Relaxed structures from a DFT study of a Si dangling bond (backed by three Si) near the interface of HfO2/SiO2 on Si(001)

They can include metastable forms and reference structures, such as a clean host or a free molecule. Learned potentials proposed many of the starting structures, and made any amorphous part.

A reaction's end (H5Hf33O131Si122, net moment 1 μB), relaxed in r2SCAN:
291
Lattice="10.8885 0 0 0 10.8885 0 1.0762 -0.3654 37.9438" pbc="T T T"
O 2.901 2.699 0.083
O 8.34 8.102 0.188
Si 9.474 9.269 0.246
Si 4.044 3.856 0.255
Si 1.585 1.78 0.372
Si 2.003 7.043 0.372
Si 4.082 9.41 0.406
Si 7.437 1.755 0.545
Si 7.202 6.976 0.468
Si 9.005 3.58 0.631
H 0.312 4.277 0.907
Si 0.245 8.149 1.538
Si 2.788 0.073 1.598
Si 8.503 0.037 1.689
Si 5.649 2.775 1.659
Si 3.047 5.459 1.713
Si 5.641 8.225 1.711
Si 0.177 2.957 1.771
Si 8.259 5.41 1.85
Si 4.256 1.369 2.98
Si 9.803 6.79 2.999
Si 1.521 9.544 2.993
Si 7.063 9.578 3.03
Si 9.794 1.378 3.136
Si 1.658 4.156 3.148
Si 4.357 6.825 3.104
Si 6.892 4.099 3.18
Si 5.646 0.025 4.368
Si 2.976 2.725 4.438
Si 8.354 2.728 4.435
Si 0.243 5.492 4.445
Si 2.92 8.204 4.372
Si 8.424 8.173 4.366
Si 0.253 -0.002 4.458
Si 5.634 5.488 4.541
Si 1.61 1.372 5.802
Si 6.994 1.368 5.772
Si 4.276 4.097 5.837
Si 9.749 4.101 5.775
Si 7.071 6.845 5.802
Si 1.583 6.863 5.783
Si 4.298 9.547 5.755
Si 9.746 9.53 5.779
Si 8.369 0.007 7.113
Si 0.221 2.736 7.139
Si 5.667 2.74 7.149
Si 2.914 5.485 7.147
Si 5.672 8.197 7.136
Si 2.963 0.017 7.162
Si 8.407 5.46 7.163
Si 0.217 8.185 7.154
Si 4.327 1.389 8.522
Si 9.725 1.367 8.482
Si 1.567 4.125 8.5
Si 7.023 4.092 8.51
Si 4.306 6.818 8.499
Si 9.757 6.826 8.532
Si 1.584 9.534 8.507
Si 7.036 9.555 8.505
Si 11.068 -0.013 9.835
Si 2.966 2.792 9.839
Si 5.702 0.033 9.872
Si 8.363 2.714 9.865
Si 5.662 5.453 9.868
Si 11.104 5.456 9.888
Si 2.962 8.186 9.867
Si 8.377 8.186 9.88
Si 1.573 1.389 11.08
Si 9.696 4.095 11.206
Si 1.594 6.827 11.227
Si 7.001 6.824 11.231
Si 4.364 9.545 11.206
Si 7.036 1.365 11.295
Si 4.328 4.111 11.28
Si 9.716 9.543 11.274
Si 2.976 0.094 12.412
Si 11.073 2.665 12.442
Si 2.974 5.52 12.614
Si 8.348 5.468 12.588
Si 5.69 8.19 12.64
Si 11.118 8.18 12.589
Si 8.338 -0.033 12.705
Si 5.686 2.734 12.668
Si 1.539 4.047 13.724
Si 1.677 9.614 13.757
Si 4.288 1.318 13.945
Si 9.795 1.331 13.935
Si 9.742 6.821 13.946
Si 7.021 4.126 14.042
Si 4.262 6.926 14.055
Si 7.01 9.489 14.168
Si 2.631 2.522 15.08
Si 10.948 5.188 15.088
Si 0.565 0.189 15.177
Si 8.737 2.971 15.201
Si 3.285 8.778 15.234
Si 5.854 5.772 15.323
Si 5.101 10.406 15.256
Si 8.247 7.852 15.473
O 1.575 1.394 15.625
O 9.854 4.087 15.691
O 7.065 6.77 15.778
H 0.852 5.814 16.169
O 3.059 3.341 16.416
O 8.184 2.188 16.525
O 11.202 10.249 16.574
H 5.376 -0.049 16.656
O 5.106 5.42 16.727
O 2.492 8.652 16.698
O 8.915 8.109 16.959
Si 1.286 9.364 17.548
O 6.473 3.56 17.882
Si 7.856 2.726 18.018
Si 2.589 3.39 17.965
O 10.029 5.92 17.989
O 1.065 3.984 18.084
Si 5.311 4.657 18.129
Si 9.787 7.51 18.202
O 11.227 8.249 18.237
O 9.219 3.481 18.511
O 2.681 1.904 18.571
O 3.825 4.22 18.646
Si 10.498 4.504 18.652
O 1.968 10.267 18.703
O 7.435 1.518 18.98
O 5.949 5.58 19.297
Si 2.071 0.77 19.531
O 9.001 7.746 19.63
O 0.569 1.291 19.893
O 6.665 10.08 19.985
O 10.723 4.761 20.221
Si 7.531 0.554 20.26
O 9.129 0.27 20.431
Si 6.386 5.196 20.812
O 2.936 0.593 20.879
Si 10.389 1.044 21.055
O 7.829 4.538 21.082
Si 9.195 8 21.226
Hf 5.996 8.811 21.318
O 5.282 4.163 21.438
O 6.382 6.671 21.511
O 10.367 8.963 21.581
O 7.08 1.215 21.655
O 3.25 5.765 21.662
Hf 9.717 4.475 21.831
O 10.029 2.428 21.898
O 4.143 8.239 21.877
O 9.32 6.59 22.079
O 1.546 7.703 22.15
O 7.856 8.582 22.055
O 2.849 3.15 22.17
Si 3.886 4.373 22.193
O 11.039 0.289 22.336
Si 3.01 7.193 22.368
O 5.386 10.288 22.579
Hf 3.149 1.042 22.794
O 11.291 4.823 23.146
Hf 0.689 9.241 23.123
Hf 7.58 6.647 23.334
O 2.58 9.962 23.288
Hf 6.576 0.856 23.542
O 4.902 1.968 23.587
O 1.587 1.819 23.734
O 6.468 5.018 23.815
O 3.836 4.61 23.85
O 8.858 4.873 23.948
Hf 10.431 1.546 23.958
O 8.406 1.99 24.007
O 3.344 7.216 24.044
O 5.877 7.626 24.037
Hf 4.433 9.202 24.127
Hf 1.843 3.834 24.174
Hf 10.427 6.039 24.734
O 11.46 7.834 24.658
O 10.629 10.607 24.731
O 8.729 7.462 24.786
O 6.216 10.153 24.894
Hf 7.501 3.615 25.01
Hf 5.037 5.932 24.982
O 3.713 0.343 25.054
O 10.996 3.08 25.256
O 6.579 1.677 25.549
O 1.377 5.486 25.467
Hf 4.54 2.206 25.725
O 2.714 3.016 25.898
O 5.585 4.018 25.924
Hf 2.153 7.322 26.009
O 3.712 8.778 26.029
O 6.698 6.275 26.316
O 3.757 6.029 26.506
O 8.597 9.776 26.523
O 9.785 5.998 26.606
Hf 6.811 -0.241 26.76
O 1.449 0.779 26.839
Hf 8.294 7.592 26.781
Hf 10.516 10.426 26.787
O 7.994 3.76 26.902
O 1.274 9.123 26.865
Hf 3.013 10.479 26.902
O 9.919 1.458 27.03
Hf 0.933 2.718 27.155
O 4.688 0.889 27.35
O 6.49 8.813 27.548
Hf 6.506 4.916 27.885
O 9.967 7.948 28.017
O 1.942 6.909 28.071
O 7.263 1.137 28.191
O 10.387 3.916 28.197
O 2.236 3.795 28.316
Hf 8.873 2.499 28.38
O 4.901 3.663 28.438
Hf 3.372 5.475 28.492
O 8.015 6.178 28.541
Hf 9.946 5.854 28.748
O 5.222 6.382 28.841
O 2.757 9.729 28.863
O 10.614 10.338 28.869
Hf 0.825 8.515 28.974
Hf 5.596 1.888 29.2
O 0.923 1.863 29.339
O 7.295 3.475 29.401
Hf 5.765 8.321 29.378
O 5.411 10.477 29.649
O 3.728 1.506 29.892
O 11.059 6.936 30.108
Hf 2.352 2.966 30.193
O 9.276 1.883 30.271
O 2.91 5.11 30.38
O 7.383 8.201 30.355
Hf 3.611 10.362 30.508
Hf 10.893 0.49 30.584
O 9.523 4.673 30.717
O 4.389 8.456 30.865
O 0.897 9.357 30.885
O 5.836 2.526 31.225
Hf 7.924 3.246 31.401
O 1.938 0.856 31.604
O 1.04 3.687 31.625
Si 10.555 4.489 31.941
Si 7.694 8.395 31.928
O 3.477 3.371 32.076
O 7.071 4.93 32.092
Hf 11.143 7.855 32.128
O 2.371 7.205 32.245
O 9.15 7.827 32.208
O 9.862 0.085 32.265
O 7.444 9.941 32.302
Si 4.82 2.604 32.502
Hf 2.485 5.175 32.454
O 7.771 1.69 32.607
O 11.216 5.798 32.61
O 6.468 7.588 32.727
O 3.218 9.832 32.669
Si 8.388 0.239 32.905
O 4.265 1.113 32.868
O 4.696 5.937 32.932
Hf 4.035 7.943 32.934
Si 2.754 0.465 32.981
O 9.727 3.551 33.013
Si 6.344 5.94 33.086
O 5.434 3.329 33.828
O 11.19 8.704 33.924
O 1.963 0.722 34.328
O 2.418 5.213 34.421
O 8.245 0.065 34.53
O 7.112 5.885 34.524
Si 9.973 3.437 34.705
O 3.382 7.637 34.804
O 11.53 2.861 34.872
O 9.596 4.969 35.08
O 8.765 2.516 35.23
O 9.219 7.502 35.246
O 3.473 2.558 35.294
Si 1.944 1.963 35.385
Si 5.099 2.811 35.354
Si 8.458 6.079 35.425
Si 2.42 6.471 35.43
Si 10.731 8.139 35.353
Si 7.788 1.248 35.528
O 6.176 1.577 35.496
O 11.782 6.961 35.736
O 5.438 3.82 36.596
O 10.807 9.225 36.594
O 1.828 1.328 36.878
O 2.841 5.901 36.902
O 8.105 0.765 37.031
H 11.086 4.477 37.008
O 7.916 5.953 36.958
O 10.553 3.673 37.055
H 5.793 9.617 37.132
O 4.099 7.881 37.886

A reaction's end (H5Hf33O131Si122, net moment 1 μB), relaxed in r2SCAN:
291
Lattice="10.8885 0 0 0 10.8885 0 1.0762 -0.3654 37.9438" pbc="T T T"
O 2.83 2.762 0.124
O 8.248 8.204 0.154
Si 9.454 9.289 0.241
Si 4.022 3.873 0.255
Si 1.572 1.756 0.379
Si 1.981 7.065 0.373
Si 4.088 9.403 0.403
Si 7.202 7 0.46
Si 7.457 1.731 0.553
Si 9.135 3.449 0.64
H 9.64 5.782 0.69
Si 2.821 0.084 1.59
Si 5.668 2.799 1.623
Si 0.222 8.17 1.55
Si 8.475 0.01 1.724
Si 3.024 5.478 1.704
Si 8.461 5.499 1.714
Si 5.618 8.197 1.719
Si 0.105 2.756 1.871
Si 4.26 1.413 2.963
Si 1.531 9.561 2.983
Si 7.017 9.57 3.045
Si 6.976 4.121 3.1
Si 1.553 4.186 3.063
Si 4.338 6.816 3.115
Si 9.785 6.889 3.084
Si 9.776 1.293 3.2
Si 5.622 0.052 4.366
Si 8.36 2.73 4.427
Si 2.924 2.769 4.371
Si 2.914 8.212 4.373
Si 8.385 8.219 4.426
Si 0.263 -0.037 4.497
Si 0.22 5.521 4.452
Si 5.677 5.486 4.495
Si 1.606 1.399 5.786
Si 6.978 1.391 5.767
Si 4.27 4.108 5.781
Si 9.735 4.117 5.775
Si 1.579 6.873 5.786
Si 7.049 6.853 5.816
Si 9.739 9.541 5.823
Si 4.282 9.567 5.755
Si 8.361 0.04 7.122
Si 0.215 2.753 7.133
Si 5.639 2.753 7.131
Si 2.928 5.497 7.128
Si 5.653 8.214 7.139
Si 2.95 0.041 7.156
Si 8.392 5.47 7.168
Si 0.208 8.181 7.17
Si 4.316 1.402 8.52
Si 9.717 1.394 8.488
Si 1.571 4.141 8.486
Si 6.998 4.103 8.501
Si 4.294 6.834 8.501
Si 9.745 6.828 8.541
Si 1.571 9.553 8.504
Si 7.028 9.571 8.502
Si 11.056 0.003 9.835
Si 2.957 2.806 9.836
Si 5.694 0.047 9.87
Si 8.346 2.734 9.863
Si 5.65 5.468 9.867
Si 11.103 5.463 9.886
Si 2.949 8.203 9.865
Si 8.368 8.2 9.88
Si 1.564 1.403 11.078
Si 9.687 4.108 11.204
Si 1.584 6.841 11.226
Si 6.992 6.838 11.23
Si 4.355 9.558 11.204
Si 7.026 1.379 11.293
Si 4.317 4.125 11.278
Si 9.705 9.558 11.274
Si 2.967 0.107 12.41
Si 11.062 2.676 12.44
Si 2.964 5.533 12.613
Si 8.342 5.483 12.586
Si 5.681 8.203 12.64
Si 11.108 8.193 12.588
Si 8.328 -0.019 12.705
Si 5.676 2.748 12.666
Si 1.529 4.059 13.722
Si 1.67 9.626 13.754
Si 4.279 1.33 13.943
Si 9.787 1.342 13.935
Si 9.735 6.834 13.947
Si 7.015 4.138 14.039
Si 4.254 6.936 14.055
Si 7.002 9.501 14.168
Si 2.622 2.533 15.078
Si 10.939 5.199 15.088
Si 0.557 0.199 15.176
Si 8.729 2.982 15.199
Si 3.277 8.788 15.231
Si 5.848 5.781 15.323
Si 5.092 10.418 15.254
Si 8.239 7.863 15.474
O 1.566 1.406 15.623
O 9.845 4.099 15.69
O 7.056 6.783 15.777
H 0.844 5.824 16.169
O 3.054 3.35 16.415
O 8.178 2.196 16.523
O 11.195 10.258 16.573
H 5.365 -0.037 16.655
O 5.105 5.424 16.729
O 2.483 8.659 16.693
O 8.908 8.115 16.961
Si 1.28 9.371 17.546
O 6.466 3.558 17.887
Si 7.852 2.728 18.018
Si 2.585 3.396 17.964
O 10.026 5.926 17.99
O 1.06 3.988 18.081
Si 5.307 4.66 18.13
Si 9.782 7.516 18.203
O 11.221 8.257 18.236
O 9.215 3.486 18.508
O 2.679 1.91 18.57
O 3.82 4.226 18.645
Si 10.494 4.508 18.651
O 1.966 10.272 18.699
O 7.438 1.517 18.979
O 5.948 5.581 19.298
Si 2.071 0.774 19.53
O 8.998 7.749 19.632
O 0.569 1.293 19.894
O 6.667 10.079 19.985
O 10.721 4.761 20.221
Si 7.533 0.553 20.26
O 9.131 0.268 20.432
Si 6.388 5.194 20.812
O 2.938 0.593 20.875
Si 10.391 1.042 21.056
O 7.831 4.535 21.081
Si 9.196 7.999 21.228
Hf 5.999 8.808 21.317
O 5.284 4.16 21.438
O 6.386 6.668 21.512
O 10.369 8.959 21.584
O 7.082 1.213 21.655
O 3.253 5.761 21.663
Hf 9.718 4.472 21.832
O 10.031 2.426 21.9
O 4.148 8.234 21.88
O 9.32 6.587 22.079
O 1.549 7.699 22.15
O 7.858 8.581 22.058
O 2.852 3.146 22.17
Si 3.889 4.369 22.194
O 11.041 0.285 22.336
Si 3.013 7.188 22.37
O 5.388 10.284 22.579
Hf 3.153 1.037 22.791
O 11.294 4.818 23.146
Hf 0.693 9.237 23.125
Hf 7.583 6.642 23.336
O 2.584 9.959 23.287
Hf 6.579 0.851 23.542
O 4.905 1.963 23.588
O 1.592 1.813 23.734
O 6.471 5.012 23.816
O 3.84 4.605 23.851
O 8.861 4.868 23.949
Hf 10.436 1.541 23.96
O 8.41 1.984 24.008
O 3.346 7.211 24.045
O 5.88 7.62 24.04
Hf 4.437 9.197 24.128
Hf 1.847 3.828 24.174
Hf 10.432 6.034 24.735
O 11.465 7.828 24.659
O 10.634 10.601 24.732
O 8.734 7.455 24.788
O 6.222 10.147 24.892
Hf 7.505 3.609 25.01
Hf 5.041 5.925 24.983
O 3.718 0.335 25.056
O 11 3.074 25.257
O 6.583 1.67 25.549
O 1.381 5.48 25.468
Hf 4.544 2.198 25.726
O 2.718 3.009 25.899
O 5.589 4.011 25.924
Hf 2.158 7.315 26.01
O 3.717 8.771 26.03
O 6.704 6.266 26.317
O 3.761 6.021 26.508
O 8.603 9.768 26.524
O 9.79 5.99 26.607
Hf 6.817 -0.25 26.759
O 1.456 0.772 26.842
Hf 8.299 7.583 26.783
Hf 10.522 10.418 26.788
O 7.999 3.752 26.902
O 1.279 9.115 26.867
Hf 3.018 10.47 26.904
O 9.926 1.45 27.031
Hf 0.939 2.711 27.156
O 4.693 0.881 27.351
O 6.496 8.804 27.547
Hf 6.511 4.907 27.886
O 9.971 7.939 28.021
O 1.948 6.9 28.072
O 7.269 1.128 28.19
O 10.392 3.907 28.198
O 2.241 3.785 28.319
Hf 8.878 2.49 28.38
O 4.906 3.653 28.439
Hf 3.377 5.466 28.495
O 8.02 6.168 28.542
Hf 9.951 5.845 28.751
O 5.227 6.372 28.842
O 2.763 9.719 28.864
O 10.62 10.33 28.87
Hf 0.83 8.506 28.975
Hf 5.601 1.878 29.2
O 0.928 1.855 29.342
O 7.301 3.465 29.401
Hf 5.773 8.31 29.378
O 5.418 10.466 29.649
O 3.733 1.496 29.895
O 11.067 6.926 30.11
Hf 2.357 2.957 30.197
O 9.281 1.874 30.271
O 2.917 5.098 30.385
O 7.39 8.189 30.355
Hf 3.619 10.35 30.509
Hf 10.9 0.48 30.586
O 9.531 4.663 30.721
O 4.398 8.443 30.864
O 0.905 9.347 30.885
O 5.843 2.511 31.225
Hf 7.931 3.234 31.401
O 1.943 0.843 31.609
O 1.045 3.678 31.631
Si 10.561 4.482 31.946
Si 7.704 8.385 31.928
O 3.484 3.358 32.08
O 7.074 4.919 32.081
Hf 11.154 7.846 32.131
O 2.382 7.191 32.249
O 9.161 7.819 32.207
O 9.868 0.077 32.267
O 7.451 9.931 32.301
Si 4.827 2.587 32.502
Hf 2.492 5.162 32.46
O 7.779 1.68 32.61
O 11.225 5.79 32.616
O 6.48 7.576 32.731
O 3.227 9.815 32.665
Si 8.394 0.228 32.906
O 4.271 1.096 32.867
O 4.711 5.923 32.938
Hf 4.049 7.928 32.934
Si 2.761 0.446 32.982
O 9.728 3.555 33.023
Si 6.359 5.927 33.084
O 5.444 3.307 33.83
O 11.198 8.709 33.919
O 1.977 0.69 34.335
O 2.432 5.202 34.427
O 8.248 0.049 34.53
O 7.146 5.861 34.513
Si 9.99 3.418 34.712
O 11.546 2.833 34.845
O 3.402 7.624 34.805
O 9.622 4.943 35.128
O 8.778 2.498 35.229
O 9.241 7.487 35.237
O 3.484 2.527 35.298
Si 1.952 1.938 35.384
Si 5.107 2.792 35.355
Si 8.479 6.066 35.43
Si 2.431 6.464 35.432
Si 10.746 8.142 35.35
Si 7.803 1.231 35.536
O 6.191 1.568 35.516
O 11.799 6.967 35.725
O 5.422 3.81 36.595
O 10.823 9.229 36.591
O 1.829 1.31 36.88
O 2.838 5.904 36.911
O 8.138 0.743 37.034
H 11.003 4.462 37.025
O 7.913 5.961 36.955
O 10.631 3.569 37.055
H 5.812 9.596 37.13
O 4.067 7.91 37.882

A reaction's end (H5Hf33O131Si122, net moment 1 μB), relaxed in r2SCAN:
291
Lattice="10.8885 0 0 0 10.8885 0 1.0762 -0.3654 37.9438" pbc="T T T"
O 2.834 2.743 0.119
O 8.341 8.082 0.164
Si 4.034 3.845 0.282
Si 9.468 9.255 0.257
Si 1.597 1.718 0.417
Si 2.052 7.092 0.378
Si 4.138 9.418 0.424
Si 7.202 6.966 0.494
Si 7.512 1.788 0.576
Si 9.162 3.559 0.588
Si 0.254 8.143 1.531
Si 2.833 0.053 1.619
Si 5.664 2.765 1.642
Si 8.479 -0.004 1.699
Si 3.037 5.465 1.708
Si 5.644 8.197 1.742
Si 0.083 2.759 1.82
Si 8.291 5.352 1.781
Si 4.267 1.38 2.977
Si 1.549 4.152 3.045
Si 9.777 6.775 2.97
Si 1.529 9.528 2.994
Si 7.042 9.564 3.049
Si 6.91 4.091 3.146
Si 4.344 6.806 3.123
Si 9.773 1.29 3.165
Si 5.63 0.023 4.377
Si 2.918 2.74 4.365
Si 8.342 2.699 4.416
Si 0.208 5.482 4.423
Si 2.91 8.187 4.379
Si 8.408 8.152 4.359
Si 5.636 5.461 4.527
Si 0.249 10.836 4.478
Si 1.599 1.369 5.777
Si 6.982 1.361 5.774
Si 4.241 4.08 5.796
Si 9.726 4.082 5.758
Si 1.562 6.838 5.77
Si 7.056 6.828 5.795
Si 4.284 9.539 5.756
Si 9.734 9.492 5.784
Si 2.947 0.016 7.149
Si 8.358 -0.01 7.105
Si 0.206 2.724 7.122
Si 5.631 2.726 7.128
Si 2.902 5.468 7.13
Si 5.661 8.185 7.129
Si 8.39 5.441 7.153
Si 0.203 8.154 7.154
Si 4.31 1.376 8.516
Si 9.712 1.355 8.469
Si 1.554 4.11 8.486
Si 6.994 4.077 8.491
Si 4.29 6.805 8.486
Si 9.74 6.802 8.529
Si 1.567 9.524 8.492
Si 7.024 9.542 8.498
Si 11.053 -0.025 9.824
Si 8.342 2.701 9.847
Si 2.95 2.78 9.831
Si 5.689 0.021 9.864
Si 5.645 5.442 9.857
Si 11.092 5.439 9.881
Si 2.947 8.177 9.852
Si 8.364 8.172 9.873
Si 1.558 1.376 11.071
Si 9.678 4.08 11.194
Si 1.58 6.817 11.216
Si 6.985 6.812 11.221
Si 4.349 9.533 11.196
Si 7.022 1.354 11.285
Si 4.313 4.101 11.27
Si 9.702 9.532 11.264
Si 2.963 0.083 12.404
Si 11.057 2.652 12.431
Si 2.961 5.511 12.604
Si 8.335 5.457 12.576
Si 5.676 8.179 12.631
Si 11.106 8.171 12.58
Si 8.326 -0.043 12.696
Si 5.673 2.725 12.658
Si 1.525 4.037 13.711
Si 1.664 9.605 13.752
Si 4.275 1.309 13.935
Si 9.782 1.321 13.929
Si 9.729 6.812 13.935
Si 7.008 4.117 14.032
Si 4.249 6.915 14.049
Si 6.997 9.479 14.158
Si 2.619 2.515 15.069
Si 10.935 5.179 15.076
Si 0.555 0.183 15.17
Si 8.726 2.966 15.19
Si 3.275 8.77 15.227
Si 5.09 10.397 15.246
Si 5.846 5.763 15.314
Si 8.236 7.844 15.464
O 1.564 1.389 15.621
O 9.842 4.081 15.687
O 7.056 6.761 15.775
H 0.839 5.806 16.158
O 3.051 3.336 16.406
O 8.174 2.188 16.52
H 5.364 -0.058 16.647
O 11.194 10.247 16.573
O 5.104 5.41 16.724
O 2.485 8.649 16.696
O 8.905 8.102 16.954
Si 1.28 9.361 17.542
O 6.469 3.555 17.897
Si 7.854 2.722 18.012
Si 2.585 3.386 17.954
O 10.023 5.917 17.989
O 1.061 3.98 18.08
Si 5.305 4.653 18.126
Si 9.781 7.508 18.194
O 11.22 8.247 18.235
O 9.217 3.476 18.51
O 2.677 1.9 18.563
O 3.819 4.214 18.641
Si 10.495 4.5 18.644
O 1.959 10.261 18.704
O 7.443 1.509 18.973
O 5.939 5.58 19.297
Si 2.066 0.768 19.522
O 9 7.746 19.629
O 0.566 1.293 19.89
O 6.667 10.08 19.986
O 10.721 4.756 20.217
Si 7.532 0.554 20.257
O 9.128 0.267 20.442
Si 6.383 5.196 20.808
O 2.931 0.596 20.873
Si 10.39 1.046 21.055
O 7.828 4.542 21.085
Si 9.196 8 21.222
Hf 5.997 8.808 21.313
O 5.282 4.162 21.442
O 6.378 6.669 21.512
O 7.077 1.222 21.649
O 10.364 8.964 21.587
O 3.253 5.768 21.667
Hf 9.718 4.477 21.825
O 10.031 2.429 21.901
O 4.145 8.242 21.889
O 9.322 6.591 22.08
O 7.855 8.579 22.054
O 2.845 3.155 22.171
Si 3.887 4.375 22.195
O 1.547 7.705 22.154
O 11.046 0.293 22.336
Si 3.011 7.194 22.373
O 5.392 10.287 22.576
Hf 3.144 1.045 22.785
O 11.29 4.826 23.146
Hf 0.69 9.245 23.123
Hf 7.581 6.646 23.331
O 2.582 9.967 23.288
Hf 6.576 0.861 23.533
O 4.899 1.969 23.581
O 1.589 1.824 23.738
O 6.467 5.019 23.823
O 3.839 4.609 23.854
Hf 10.433 1.552 23.955
O 8.407 1.993 24.007
O 8.858 4.876 23.952
O 3.343 7.216 24.049
O 5.878 7.625 24.041
Hf 4.437 9.204 24.123
Hf 1.843 3.839 24.174
Hf 10.428 6.043 24.732
O 11.46 7.84 24.661
O 10.633 10.614 24.732
O 8.728 7.463 24.787
O 6.219 10.158 24.89
Hf 7.503 3.618 25.012
Hf 5.038 5.935 24.986
O 3.714 0.348 25.056
O 10.996 3.085 25.259
O 6.578 1.683 25.544
O 1.377 5.491 25.468
Hf 4.538 2.212 25.715
O 2.713 3.023 25.902
O 5.586 4.022 25.934
Hf 2.154 7.328 26.009
O 3.713 8.783 26.028
O 6.697 6.285 26.326
O 3.757 6.033 26.511
O 8.604 9.78 26.521
O 9.788 6.007 26.609
Hf 6.821 -0.23 26.751
Hf 8.298 7.596 26.78
Hf 10.522 10.433 26.786
O 1.453 0.788 26.85
O 7.994 3.769 26.906
O 1.278 9.131 26.866
Hf 3.019 10.487 26.899
O 9.922 1.465 27.031
Hf 0.937 2.728 27.157
O 4.686 0.907 27.35
O 6.493 8.831 27.551
Hf 6.507 4.927 27.892
O 9.971 7.953 28.022
O 1.941 6.914 28.07
O 7.262 1.146 28.188
O 10.385 3.926 28.205
O 2.235 3.803 28.323
Hf 8.873 2.505 28.374
O 4.9 3.687 28.46
Hf 3.377 5.482 28.494
O 8.022 6.181 28.551
Hf 9.954 5.866 28.751
O 5.222 6.405 28.848
O 2.77 9.732 28.862
O 10.616 10.344 28.871
Hf 0.832 8.523 28.974
Hf 5.593 1.892 29.201
O 0.916 1.881 29.349
O 7.295 3.479 29.401
Hf 5.769 8.344 29.379
O 5.407 10.503 29.656
O 3.721 1.523 29.891
O 11.068 6.947 30.115
Hf 2.347 2.982 30.204
O 9.272 1.889 30.269
O 2.894 5.128 30.383
O 7.382 8.219 30.363
Hf 3.6 10.383 30.511
Hf 10.892 0.5 30.582
O 9.54 4.669 30.759
O 4.406 8.487 30.877
O 0.921 9.373 30.881
O 5.847 2.505 31.238
Hf 7.925 3.251 31.388
O 1.937 0.873 31.596
O 1.054 3.696 31.673
Si 7.715 8.417 31.932
Si 10.577 4.515 31.979
O 3.505 3.396 32.066
O 7.064 4.934 32.06
Hf 11.169 7.879 32.134
O 9.176 7.856 32.196
O 9.879 0.103 32.278
O 2.403 7.225 32.257
O 7.461 9.962 32.308
Si 4.828 2.606 32.513
Hf 2.519 5.197 32.46
O 7.811 1.718 32.623
O 11.242 5.829 32.633
O 3.204 9.848 32.679
O 6.507 7.597 32.751
Si 8.405 0.257 32.924
O 4.247 1.126 32.881
O 4.729 5.957 32.94
Hf 4.076 7.972 32.924
Si 2.735 0.483 32.985
O 9.759 3.618 33.096
Si 6.38 5.943 33.083
O 5.43 3.315 33.852
O 11.2 8.734 33.925
O 1.902 0.778 34.3
O 2.467 5.237 34.429
O 8.248 0.073 34.546
O 7.211 5.825 34.486
Si 9.961 3.421 34.751
O 3.454 7.679 34.802
O 11.478 2.863 35.118
O 8.732 2.524 35.238
O 9.283 7.446 35.23
O 3.459 2.543 35.322
Si 5.092 2.79 35.378
O 9.653 4.902 35.351
Si 2.495 6.515 35.415
Si 10.765 8.151 35.356
O 6.166 1.552 35.52
Si 1.939 1.93 35.453
Si 8.479 6.062 35.481
Si 7.783 1.238 35.568
O 11.857 7 35.711
O 5.426 3.8 36.615
O 10.807 9.221 36.6
H 11.039 5.147 36.729
O 1.876 1.215 36.901
O 2.928 5.937 36.885
O 7.837 6.014 36.967
O 8.143 0.787 37.062
H 5.871 9.637 37.168
H 1.553 4.832 37.292
O 11.489 4.744 37.489
O 4.139 7.919 37.86
